Relaxed structures: P-6m2 GaSe(0001) on P21/m PbTi3O7(001)

2 cells of GaSe(0001) on 1 of PbTi3O7(001), with [1-210] along [010]; the film is strained by +1.3% and +1.1% in the plane and −0.8% along its normal. The learned potential PET-MAD placed the film on the substrate, for up to three pairs of terminations. DFT then relaxed up to 6 Å on each side of the interface, with the rest of the substrate held and the rest of the film rigid, and the same atoms of each slab alone.

The interface (16 Ga, 28 O, 4 Pb, 16 Se and 12 Ti atoms), relaxed in r2SCAN+rVV10:
76
Lattice="3.8079 0 0 0 6.5848 0 0 0 64" pbc="T T F"
O 2.854 1.172 6.504
Pb 0.947 2.668 6.757
O 2.854 4.562 7.663
Ti 2.851 6.394 7.71
O 0.948 6.572 8.001
O 0.948 2.515 9.068
O 2.852 0.556 9.527
Ti 0.949 0.778 9.793
Pb 2.853 3.824 9.915
O 0.948 5.472 10.516
O 0.949 1.133 11.688
Ti 0.952 5.727 12.309
O 0.952 3.81 12.598
O 2.856 5.806 12.713
Ti 0.952 2.176 13.278
O 2.856 1.917 13.739
O 0.952 0.093 14.188
Ti 2.856 6.419 14.649
O 0.952 2.789 15.213
O 2.856 4.785 15.329
Ti 2.856 2.868 15.617
O 2.856 0.895 16.241
O 2.856 3.151 17.415
Pb 0.952 4.875 17.666
Ti 2.856 1.275 18.197
O 0.952 1.482 18.484
O 2.856 6.071 18.685
O 0.952 4.048 19.854
O 2.856 2.053 20.055
Ti 0.952 2.26 20.342
Pb 2.856 5.244 20.873
O 0.952 0.384 21.124
O 0.954 2.618 22.297
Ti 0.954 0.655 22.939
O 0.955 5.313 23.148
O 2.858 0.69 23.376
Ti 0.955 3.702 23.834
O 2.859 3.557 24.268
O 0.954 1.557 24.806
Ti 2.859 1.212 25.361
O 0.955 4.296 25.767
Ti 2.859 4.249 26.067
O 2.859 6.229 26.147
O 2.859 2.523 26.695
Se 0.963 1.238 28.857
Se 2.867 4.572 28.966
Ga 2.867 0.224 30.035
Ga 0.964 3.39 30.022
Ga 2.868 0.166 32.463
Ga 0.964 3.451 32.463
Se 0.964 1.258 33.599
Se 2.868 4.55 33.599
Se 2.866 2.35 36.847
Se 0.962 5.642 36.847
Ga 0.961 1.253 37.984
Ga 2.865 4.546 37.984
Ga 0.964 1.256 40.416
Ga 2.868 4.548 40.416
Se 2.867 2.352 41.555
Se 0.963 5.645 41.555
Se 0.964 1.256 44.8
Se 2.868 4.548 44.8
Ga 2.867 0.159 45.936
Ga 0.963 3.451 45.936
Ga 2.869 0.161 48.368
Ga 0.965 3.454 48.368
Se 0.964 1.258 49.506
Se 2.868 4.55 49.506
Se 2.866 2.35 52.754
Se 0.962 5.642 52.754
Ga 0.962 1.254 53.894
Ga 2.866 4.546 53.894
Ga 0.963 1.255 56.336
Ga 2.867 4.547 56.336
Se 2.868 2.351 57.479
Se 0.964 5.643 57.479

The strained slab of P-6m2 GaSe(0001) alone (16 Ga and 16 Se atoms), relaxed in r2SCAN+rVV10:
32
Lattice="3.8079 0 0 0 6.5848 0 0 0 43.2" pbc="T T F"
Se 0.968 1.264 7.298
Se 2.872 4.557 7.298
Ga 2.87 0.168 8.44
Ga 0.967 3.461 8.439
Ga 2.873 0.165 10.881
Ga 0.971 3.458 10.881
Se 0.97 1.262 12.023
Se 2.874 4.555 12.023
Se 2.872 2.355 15.27
Se 0.968 5.647 15.27
Ga 0.967 1.258 16.407
Ga 2.871 4.55 16.407
Ga 0.97 1.261 18.84
Ga 2.874 4.553 18.84
Se 2.873 2.357 19.979
Se 0.969 5.649 19.979
Se 0.97 1.261 23.223
Se 2.874 4.553 23.223
Ga 2.873 0.163 24.36
Ga 0.969 3.456 24.36
Ga 2.874 0.166 26.792
Ga 0.97 3.458 26.792
Se 0.97 1.262 27.93
Se 2.874 4.555 27.93
Se 2.872 2.355 31.178
Se 0.968 5.647 31.178
Ga 0.968 1.258 32.318
Ga 2.872 4.551 32.318
Ga 0.969 1.259 34.76
Ga 2.873 4.552 34.76
Se 2.873 2.355 35.903
Se 0.969 5.648 35.903

The interface (16 Ga, 28 O, 4 Pb, 16 Se and 12 Ti atoms), relaxed in r2SCAN+rVV10:
76
Lattice="3.8079 0 0 0 6.5848 0 0 0 64" pbc="T T F"
O 2.854 1.172 6.503
Pb 0.947 2.668 6.755
O 2.854 4.562 7.662
Ti 2.851 6.394 7.709
O 0.948 6.572 8
O 0.948 2.515 9.067
O 2.852 0.556 9.525
Ti 0.949 0.778 9.792
Pb 2.853 3.824 9.913
O 0.948 5.472 10.515
O 0.949 1.133 11.687
Ti 0.952 5.727 12.308
O 0.952 3.81 12.596
O 2.856 5.806 12.712
Ti 0.952 2.176 13.276
O 2.856 1.917 13.738
O 0.952 0.093 14.186
Ti 2.856 6.419 14.648
O 0.952 2.789 15.212
O 2.856 4.785 15.328
Ti 2.856 2.868 15.616
O 2.856 0.895 16.24
O 2.856 3.151 17.414
Pb 0.952 4.875 17.665
Ti 2.856 1.275 18.196
O 0.952 1.482 18.483
O 2.856 6.071 18.684
O 0.952 4.048 19.853
O 2.856 2.053 20.054
Ti 0.952 2.26 20.341
Pb 2.856 5.244 20.872
O 0.952 0.384 21.123
O 0.953 2.617 22.297
Ti 0.954 0.655 22.938
O 0.953 5.312 23.146
O 2.857 0.689 23.375
Ti 0.954 3.702 23.834
O 2.858 3.556 24.268
O 0.953 1.555 24.805
Ti 2.857 1.21 25.36
O 0.954 4.293 25.767
Ti 2.86 4.246 26.067
O 2.857 6.226 26.146
O 2.858 2.52 26.694
Se 0.962 1.235 28.858
Se 2.867 4.57 28.967
Ga 2.866 0.221 30.036
Ga 0.963 3.387 30.023
Ga 2.868 0.16 32.464
Ga 0.964 3.445 32.464
Se 0.964 1.252 33.601
Se 2.868 4.545 33.601
Se 2.868 0.156 36.846
Se 0.965 3.448 36.846
Ga 2.867 2.351 37.982
Ga 0.963 5.643 37.982
Ga 2.869 2.353 40.414
Ga 0.965 5.646 40.414
Se 2.868 0.158 41.552
Se 0.965 3.45 41.552
Se 0.963 1.25 44.8
Se 2.866 4.542 44.8
Ga 2.866 0.153 45.937
Ga 0.962 3.446 45.937
Ga 2.868 0.156 48.369
Ga 0.964 3.448 48.369
Se 0.964 1.252 49.508
Se 2.868 4.545 49.508
Se 2.868 0.156 52.753
Se 0.965 3.448 52.753
Ga 2.868 2.352 53.893
Ga 0.964 5.644 53.893
Ga 2.87 2.353 56.334
Ga 0.966 5.645 56.334
Se 2.87 0.156 57.476
Se 0.966 3.449 57.476

The strained slab of P-6m2 GaSe(0001) alone (16 Ga and 16 Se atoms), relaxed in r2SCAN+rVV10:
32
Lattice="3.8079 0 0 0 6.5848 0 0 0 43.2" pbc="T T F"
Se 0.968 1.255 7.299
Se 2.872 4.547 7.299
Ga 2.871 0.158 8.441
Ga 0.967 3.45 8.441
Ga 2.874 0.155 10.883
Ga 0.97 3.447 10.883
Se 0.969 1.252 12.026
Se 2.873 4.544 12.026
Se 2.874 0.155 15.271
Se 0.97 3.448 15.271
Ga 2.873 2.351 16.407
Ga 0.969 5.643 16.407
Ga 2.874 2.353 18.839
Ga 0.97 5.646 18.839
Se 2.874 0.157 19.977
Se 0.97 3.45 19.977
Se 0.968 1.25 23.225
Se 2.872 4.542 23.225
Ga 2.871 0.153 24.362
Ga 0.967 3.445 24.362
Ga 2.874 0.156 26.794
Ga 0.97 3.448 26.794
Se 0.969 1.252 27.933
Se 2.873 4.544 27.933
Se 2.874 0.155 31.178
Se 0.97 3.448 31.178
Ga 2.874 2.352 32.318
Ga 0.97 5.644 32.318
Ga 2.875 2.353 34.76
Ga 0.971 5.645 34.76
Se 2.876 0.156 35.901
Se 0.972 3.449 35.901

The interface (16 Ga, 28 O, 4 Pb, 16 Se and 12 Ti atoms), relaxed in r2SCAN+rVV10:
76
Lattice="3.8079 0 0 0 6.5848 0 0 0 64.8" pbc="T T F"
O 0.955 0.889 6.631
O 0.955 3.872 7.11
Ti 0.956 5.826 7.358
O 2.858 5.766 7.651
Ti 0.956 2.302 7.908
O 2.858 1.983 8.49
O 0.954 6.561 9.117
Ti 2.859 6.417 9.527
O 0.954 2.863 9.908
O 2.86 4.82 10.24
Ti 2.854 2.895 10.374
O 2.855 0.94 11.037
O 2.856 3.151 12.197
Pb 0.952 4.875 12.448
Ti 2.856 1.275 12.979
O 0.952 1.482 13.266
O 2.856 6.071 13.467
O 0.952 4.048 14.636
O 2.856 2.053 14.837
Ti 0.952 2.26 15.124
Pb 2.856 5.244 15.655
O 0.952 0.384 15.906
O 0.952 2.64 17.08
Ti 0.952 0.667 17.704
O 0.952 5.335 17.992
O 2.856 0.746 18.108
Ti 0.952 3.701 18.672
O 2.856 3.442 19.134
O 0.952 1.618 19.582
Ti 2.856 1.359 20.044
O 0.952 4.314 20.608
O 2.856 6.31 20.724
Ti 2.856 4.393 21.012
O 2.856 2.405 21.636
O 2.855 4.647 22.813
Pb 0.951 6.273 23.395
Ti 2.855 2.759 23.533
O 0.951 2.979 23.812
O 2.855 1.015 24.229
O 2.855 3.542 25.333
Ti 0.95 3.712 25.626
O 0.951 5.56 25.67
Pb 2.855 0.806 26.54
O 0.951 2.34 26.822
Se 2.854 3.291 29.551
Se 0.949 6.564 29.602
Ga 2.853 1.109 30.715
Ga 0.95 4.348 30.713
Ga 0.949 4.377 33.145
Ga 2.853 1.09 33.151
Se 2.853 3.284 34.284
Se 0.949 6.577 34.284
Se 2.854 1.088 37.529
Se 0.95 4.38 37.529
Ga 0.949 2.185 38.665
Ga 2.853 5.478 38.665
Ga 0.951 2.183 41.097
Ga 2.855 5.475 41.097
Se 2.854 1.086 42.235
Se 0.95 4.379 42.235
Se 2.852 3.286 45.483
Se 0.948 6.579 45.483
Ga 2.851 1.091 46.62
Ga 0.947 4.383 46.62
Ga 2.854 1.088 49.052
Ga 0.95 4.38 49.052
Se 2.853 3.284 50.191
Se 0.949 6.577 50.191
Se 2.854 1.088 53.436
Se 0.95 4.38 53.436
Ga 0.95 2.184 54.576
Ga 2.854 5.477 54.576
Ga 0.951 2.183 57.017
Ga 2.855 5.476 57.017
Se 2.856 1.087 58.159
Se 0.952 4.38 58.159
